Relaxed structures from a DFT study of the reaction O-H* + O-Ru(C5H5)* → (O)2Ru* + CpH (later ligand exchange; following O-H* + RuCp2 → O-Ru(C5H5)* + CpH; the grafted Ru is bonded to one O and one OH of the surface) on amorphous SiO2 with 4.1 OH per nm²

They can include metastable forms and reference structures, such as a clean host or a free molecule. Learned potentials proposed many of the starting structures, and made any amorphous part.

A slab (H10O60RuSi29), relaxed in r2SCAN+rVV10 with the first 34 atoms held:
100
Lattice="12.0481 0 0 -0.1842 12.0409 0 0 0 25" pbc="T T F"
H 6.495 8.504 6
H 1.397 2.37 6.221
H 5.891 4.253 6.189
H 11.44 11.547 6.236
O 0.269 11.59 6.618
O 0.771 2.226 6.933
O 8.161 3.645 7.092
H 10.634 4.226 7.212
Si 6.606 3.958 7.436
Si 6.571 8.685 7.449
Si 0.771 0.764 7.654
O 7.192 10.182 7.744
H 2.94 4.14 7.884
Si 9.444 3.98 8.027
O 5.941 2.668 8.148
O 7.549 7.546 8.092
O 5.076 8.57 8.086
O 2.237 0.405 8.21
O 6.488 5.182 8.481
O 9.145 0.083 8.704
O 11.695 0.874 8.784
O 9.067 5.368 8.81
O 3.884 10.753 8.875
O 9.703 2.679 8.951
Si 7.654 6.183 8.968
Si 7.948 10.878 9
Si 3.326 0.06 9.346
Si 10.2 1.178 9.301
Si 4.285 9.267 9.312
O 8.806 9.659 9.647
O 2.968 8.441 9.835
O 6.863 11.426 10.101
O 5.329 9.28 10.562
O 2.308 11.819 10.685
Si 3.017 4.286 9.325
O 3.009 5.882 9.449
O 4.47 1.164 9.659
Si 5.362 2.514 9.664
O 4.388 3.75 9.989
O 1.815 3.552 10.13
O 7.326 6.392 10.545
Si 2.853 7.014 10.558
O 6.527 2.618 10.801
O 10.351 1.098 10.904
O 1.403 6.778 11.249
Si 9.189 9.484 11.217
O 10.658 10.033 11.526
O 11.753 3.269 11.55
O 4.136 7.019 11.564
O 9.025 7.951 11.642
O 9.046 3.196 11.707
Si 1.324 3.287 11.654
Si 7.095 11.488 11.711
Si 10.453 2.384 11.894
Si 4.973 8.382 11.908
Si 7.626 2.446 11.976
Si 7.696 7.081 11.958
Si 1.997 0.26 12.142
O 7.949 0.865 12.061
O 8.144 10.342 12.101
O 1.959 1.895 12.222
O 0.315 11.786 12.382
O 6.416 7.957 12.492
O 1.761 4.556 12.596
Si 1.189 6.084 12.703
O 5.837 11.34 12.727
Si 11.395 10.592 12.849
O 3.996 9.224 12.877
O 8.071 6.105 13.192
O 11.731 6.032 13.31
O 2.733 11.568 13.258
O 10.649 1.886 13.408
O 0.168 9.32 13.415
O 7.189 2.826 13.495
O 1.93 7.155 13.691
O 10.358 11.279 13.912
Si 3.339 10.232 13.962
Si 1.106 8.408 14.372
Si 5.879 11.372 14.377
Si 10.302 0.744 14.489
O 8.643 8.313 14.611
Si 8.475 6.72 14.655
H 7.91 8.953 14.66
Si 7.382 1.9 14.821
O 6.155 0.856 14.888
O 8.73 0.976 14.873
Si 11.464 6.213 14.929
O 2.255 9.434 14.877
O 4.526 10.717 14.935
O 7.121 10.494 14.957
H 7.932 10.999 15.095
O 9.885 6.119 15.154
O 0.097 7.641 15.399
O 7.321 6.26 15.741
O 11.248 0.879 15.788
O 0.08 4.989 15.763
H 11.336 1.742 16.197
O 7.336 2.839 16.15
H 0.92 5.15 16.196
Ru 7.079 4.615 16.424

A slab (H10O60RuSi29, net moment 4 μB), relaxed in r2SCAN+rVV10 with the first 34 atoms held:
100
Lattice="12.0481 0 0 -0.1842 12.0409 0 0 0 25" pbc="T T F"
H 6.495 8.504 6
H 1.397 2.37 6.221
H 5.891 4.253 6.189
H 11.44 11.547 6.236
O 0.269 11.59 6.618
O 0.771 2.226 6.933
O 8.161 3.645 7.092
H 10.634 4.226 7.212
Si 6.606 3.958 7.436
Si 6.571 8.685 7.449
Si 0.771 0.764 7.654
O 7.192 10.182 7.744
H 2.94 4.14 7.884
Si 9.444 3.98 8.027
O 5.941 2.668 8.148
O 7.549 7.546 8.092
O 5.076 8.57 8.086
O 2.237 0.405 8.21
O 6.488 5.182 8.481
O 9.145 0.083 8.704
O 11.695 0.874 8.784
O 9.067 5.368 8.81
O 3.884 10.753 8.875
O 9.703 2.679 8.951
Si 7.654 6.183 8.968
Si 7.948 10.878 9
Si 3.326 0.06 9.346
Si 10.2 1.178 9.301
Si 4.285 9.267 9.312
O 8.806 9.659 9.647
O 2.968 8.441 9.835
O 6.863 11.426 10.101
O 5.329 9.28 10.562
O 2.308 11.819 10.685
Si 3.011 4.283 9.327
O 2.994 5.88 9.454
O 4.469 1.165 9.66
Si 5.363 2.516 9.668
O 4.385 3.75 9.988
O 1.811 3.548 10.137
O 7.322 6.378 10.548
Si 2.853 7.015 10.562
O 6.517 2.621 10.819
O 10.343 1.091 10.904
Si 9.205 9.481 11.209
O 1.407 6.782 11.266
O 10.679 10.02 11.515
O 11.747 3.254 11.563
O 4.144 7.012 11.557
O 9.037 7.942 11.595
O 9.038 3.185 11.722
Si 1.318 3.279 11.66
Si 7.1 11.474 11.712
Si 10.444 2.37 11.903
Si 7.707 7.087 11.947
Si 4.978 8.379 11.904
Si 7.615 2.44 11.998
Si 2.004 0.254 12.146
O 7.93 0.859 12.075
O 8.168 10.344 12.096
O 1.962 1.89 12.23
O 0.327 11.773 12.388
O 6.426 7.964 12.481
O 1.749 4.549 12.605
Si 1.187 6.081 12.715
O 5.845 11.289 12.724
Si 11.411 10.571 12.843
O 3.984 9.208 12.869
O 8.104 6.158 13.209
O 11.729 6.039 13.327
O 2.748 11.565 13.261
O 10.637 1.863 13.415
O 0.191 9.298 13.398
O 7.197 2.816 13.528
O 1.94 7.134 13.712
O 10.377 11.249 13.91
Si 3.346 10.221 13.959
Si 1.119 8.4 14.376
Si 5.892 11.34 14.373
Si 10.299 0.708 14.487
O 8.803 8.442 14.455
Si 8.493 6.878 14.647
H 8.093 9.104 14.56
O 6.151 0.825 14.869
O 8.727 0.914 14.87
Si 7.386 1.867 14.865
Si 11.448 6.234 14.943
O 2.262 9.43 14.881
O 4.541 10.682 14.933
O 7.154 10.497 14.965
O 9.867 6.179 15.178
H 7.909 11.066 15.169
O 0.109 7.649 15.412
O 7.326 6.562 15.72
O 11.246 0.853 15.788
O 0.025 5 15.796
Ru 7.188 4.7 16.122
H 11.319 1.718 16.196
O 7.35 2.785 16.17
H 0.902 5.12 16.163

A slab (H10O60RuSi29), relaxed in r2SCAN+rVV10 with the first 34 atoms held:
100
Lattice="12.0481 0 0 -0.1842 12.0409 0 0 0 25" pbc="T T F"
H 6.495 8.504 6
H 1.397 2.37 6.221
H 5.891 4.253 6.189
H 11.44 11.547 6.236
O 0.269 11.59 6.618
O 0.771 2.226 6.933
O 8.161 3.645 7.092
H 10.634 4.226 7.212
Si 6.606 3.958 7.436
Si 6.571 8.685 7.449
Si 0.771 0.764 7.654
O 7.192 10.182 7.744
H 2.94 4.14 7.884
Si 9.444 3.98 8.027
O 5.941 2.668 8.148
O 7.549 7.546 8.092
O 5.076 8.57 8.086
O 2.237 0.405 8.21
O 6.488 5.182 8.481
O 9.145 0.083 8.704
O 11.695 0.874 8.784
O 9.067 5.368 8.81
O 3.884 10.753 8.875
O 9.703 2.679 8.951
Si 7.654 6.183 8.968
Si 7.948 10.878 9
Si 3.326 0.06 9.346
Si 10.2 1.178 9.301
Si 4.285 9.267 9.312
O 8.806 9.659 9.647
O 2.968 8.441 9.835
O 6.863 11.426 10.101
O 5.329 9.28 10.562
O 2.308 11.819 10.685
Si 2.984 4.301 9.333
O 2.977 5.894 9.466
O 4.472 1.165 9.661
Si 5.343 2.527 9.658
O 4.359 3.751 9.984
O 1.78 3.593 10.16
O 7.31 6.473 10.505
Si 2.849 7.025 10.586
O 6.508 2.656 10.804
O 10.289 1.083 10.907
Si 9.219 9.491 11.207
O 1.418 6.804 11.315
O 10.705 10.023 11.448
O 11.709 3.233 11.561
O 4.157 7.013 11.561
Si 1.279 3.305 11.681
O 9.026 7.988 11.726
Si 7.085 11.472 11.71
O 9.011 3.149 11.839
Si 10.432 2.329 11.945
Si 7.712 7.062 11.945
Si 4.995 8.375 11.916
Si 7.56 2.45 12.008
Si 2.023 0.287 12.144
O 7.85 0.874 12.126
O 8.211 10.393 12.099
O 1.973 1.924 12.221
O 0.332 11.825 12.352
O 6.436 7.921 12.514
O 1.646 4.572 12.653
O 5.851 11.22 12.717
Si 1.138 6.126 12.771
Si 11.466 10.574 12.762
O 8.134 5.865 12.923
O 3.987 9.211 12.864
O 0.318 9.327 13.238
O 11.662 6.19 13.33
O 2.774 11.597 13.252
O 10.724 1.761 13.414
O 7.003 2.769 13.546
O 1.926 7.145 13.776
O 10.401 11.166 13.855
Si 3.367 10.246 13.954
Si 1.142 8.471 14.35
H 7.915 10.077 14.287
Si 5.963 11.178 14.371
Si 10.353 0.614 14.487
Si 8.51 5.744 14.51
O 9.281 4.329 14.85
O 9.626 6.888 14.843
O 6.244 0.656 14.907
O 8.808 0.94 14.871
Si 7.416 1.741 14.897
Ru 6.234 4.195 14.921
Si 11.221 6.58 14.887
O 2.267 9.494 14.879
O 7.169 10.243 14.871
O 4.562 10.651 14.944
O 7.104 5.857 15.299
O 0.018 7.896 15.362
H 8.744 3.785 15.463
O 11.308 0.667 15.782
H 11.019 4.641 15.788
O 11.622 5.388 15.9
O 7.269 2.873 16.014
H 11.248 1.394 16.403

A slab (H10O60RuSi29, net moment 4 μB), relaxed in r2SCAN+rVV10 with the first 34 atoms held:
100
Lattice="12.0481 0 0 -0.1842 12.0409 0 0 0 25" pbc="T T F"
H 6.495 8.504 6
H 1.397 2.37 6.221
H 5.891 4.253 6.189
H 11.44 11.547 6.236
O 0.269 11.59 6.618
O 0.771 2.226 6.933
O 8.161 3.645 7.092
H 10.634 4.226 7.212
Si 6.606 3.958 7.436
Si 6.571 8.685 7.449
Si 0.771 0.764 7.654
O 7.192 10.182 7.744
H 2.94 4.14 7.884
Si 9.444 3.98 8.027
O 5.941 2.668 8.148
O 7.549 7.546 8.092
O 5.076 8.57 8.086
O 2.237 0.405 8.21
O 6.488 5.182 8.481
O 9.145 0.083 8.704
O 11.695 0.874 8.784
O 9.067 5.368 8.81
O 3.884 10.753 8.875
O 9.703 2.679 8.951
Si 7.654 6.183 8.968
Si 7.948 10.878 9
Si 3.326 0.06 9.346
Si 10.2 1.178 9.301
Si 4.285 9.267 9.312
O 8.806 9.659 9.647
O 2.968 8.441 9.835
O 6.863 11.426 10.101
O 5.329 9.28 10.562
O 2.308 11.819 10.685
Si 3.002 4.292 9.334
O 2.995 5.888 9.463
O 4.475 1.163 9.661
Si 5.365 2.516 9.676
O 4.377 3.745 9.989
O 1.793 3.589 10.161
O 7.301 6.463 10.516
Si 2.853 7.02 10.578
O 6.515 2.624 10.845
O 10.315 1.083 10.906
Si 9.229 9.481 11.203
O 1.42 6.791 11.303
O 10.716 10.003 11.465
O 11.725 3.235 11.587
O 4.154 7.018 11.562
Si 1.299 3.303 11.683
O 9.015 7.973 11.709
Si 7.097 11.452 11.705
Si 10.448 2.32 11.948
O 9.028 3.15 11.857
Si 7.652 7.123 11.938
Si 4.956 8.402 11.912
Si 2.029 0.282 12.149
O 7.901 0.835 12.098
Si 7.577 2.408 12.059
O 8.219 10.37 12.097
O 1.973 1.916 12.222
O 0.345 11.799 12.38
O 6.406 8.006 12.506
O 1.69 4.568 12.65
O 5.856 11.185 12.694
Si 1.185 6.12 12.77
O 3.919 9.232 12.824
Si 11.451 10.568 12.792
O 7.96 6.013 13.053
O 0.265 9.308 13.312
O 2.79 11.624 13.268
O 10.692 1.779 13.439
O 11.722 6.149 13.368
O 7.15 2.747 13.6
O 1.969 7.167 13.748
O 10.369 11.186 13.853
H 8.936 3.948 14.041
Si 3.369 10.26 13.952
H 7.993 10.179 14.33
Si 5.976 11.158 14.349
Si 1.174 8.466 14.366
Si 10.296 0.624 14.508
Si 8.481 6.05 14.584
O 6.194 0.642 14.839
O 9.09 4.508 14.816
O 9.727 7.057 14.794
O 8.764 0.948 14.903
Si 7.345 1.748 14.93
Si 11.274 6.58 14.904
O 2.271 9.516 14.887
O 7.194 10.243 14.861
O 4.593 10.589 14.929
O 0.134 7.827 15.427
O 7.325 6.283 15.674
O 11.261 0.676 15.8
H 10.911 4.624 15.794
O 11.505 5.367 15.946
O 7.148 2.566 16.289
Ru 7.01 4.48 16.34
H 11.076 1.298 16.504
